Relaxed structures: GaAs0.0625Sb0.9375/AlSb on GaSb(001)

Each layer is strained to the substrate's lattice, and an alloy is one quasirandom cell.

A superlattice of the two layers (Al24As2Ga24Sb46), relaxed in r2SCAN:
96
Lattice="8.6394 0 0 0 8.6394 0 0 0 36.82" pbc="T T T"
Ga 0.005 4.32 0.729
Ga 4.315 4.32 0.729
Ga 0.101 0 0.813
Ga 4.219 0 0.813
Sb 6.48 0 2.247
Sb 2.16 4.32 2.248
Sb 6.48 4.32 2.246
As 2.16 0 2.253
Ga 2.16 2.066 3.687
Ga 2.16 6.574 3.687
Ga 6.48 2.156 3.765
Ga 6.48 6.484 3.765
Sb 0.016 2.144 5.257
Sb 4.304 2.144 5.257
Sb 0.016 6.495 5.257
Sb 4.304 6.495 5.257
Ga 0 0 6.797
Ga 4.319 0 6.797
Ga 0.013 4.32 6.778
Ga 4.307 4.32 6.778
Sb 2.16 0 8.319
Sb 6.48 0 8.319
Sb 2.16 4.32 8.317
Sb 6.48 4.32 8.323
Ga 2.16 2.161 9.839
Ga 2.16 6.478 9.839
Ga 6.48 2.142 9.864
Ga 6.48 6.498 9.864
Sb 0.017 2.145 11.382
Sb 4.302 2.145 11.382
Sb 0.017 6.494 11.382
Sb 4.302 6.494 11.382
Ga 0.098 0 12.949
Ga 4.221 0 12.949
Ga 0.002 4.32 12.877
Ga 4.318 4.32 12.877
As 2.16 0 14.386
Sb 6.48 0 14.385
Sb 2.16 4.32 14.39
Sb 6.48 4.32 14.397
Ga 2.16 2.062 15.823
Ga 2.16 6.578 15.823
Ga 6.48 2.151 15.91
Ga 6.48 6.488 15.91
Sb 0.022 2.139 17.402
Sb 4.298 2.139 17.402
Sb 0.022 6.501 17.402
Sb 4.298 6.501 17.402
Al 0.026 4.32 18.931
Al 4.293 4.32 18.931
Al 0.002 0 18.973
Al 4.318 0 18.973
Sb 2.16 0 20.526
Sb 6.48 0 20.519
Sb 2.16 4.32 20.517
Sb 6.48 4.32 20.467
Al 2.16 2.162 22.071
Al 6.48 2.171 22.054
Al 2.16 6.478 22.071
Al 6.48 6.468 22.054
Sb 4.324 2.164 23.618
Sb 8.635 2.164 23.618
Sb 4.324 6.476 23.618
Sb 8.635 6.476 23.618
Al 4.322 0 25.17
Al 8.637 0 25.17
Al -0.001 4.32 25.175
Al 4.321 4.32 25.175
Sb 2.16 0 26.728
Sb 6.48 0 26.727
Sb 2.16 4.32 26.728
Sb 6.48 4.32 26.728
Al 2.16 2.162 28.285
Al 6.48 2.16 28.281
Al 2.16 6.477 28.285
Al 6.48 6.479 28.281
Sb 4.323 2.164 29.838
Sb 8.636 2.164 29.838
Sb 4.323 6.475 29.838
Sb 8.636 6.475 29.838
Al 4.321 0 31.385
Al 8.638 0 31.385
Al 4.331 4.32 31.403
Al 8.628 4.32 31.403
Sb 2.16 0 32.932
Sb 6.48 0 32.939
Sb 2.16 4.32 32.937
Sb 6.48 4.32 32.989
Al 6.48 2.133 34.526
Al 2.16 2.159 34.485
Al 2.16 6.481 34.485
Al 6.48 6.506 34.526
Sb 0.021 2.138 36.056
Sb 4.298 2.138 36.056
Sb 0.021 6.501 36.056
Sb 4.298 6.501 36.056
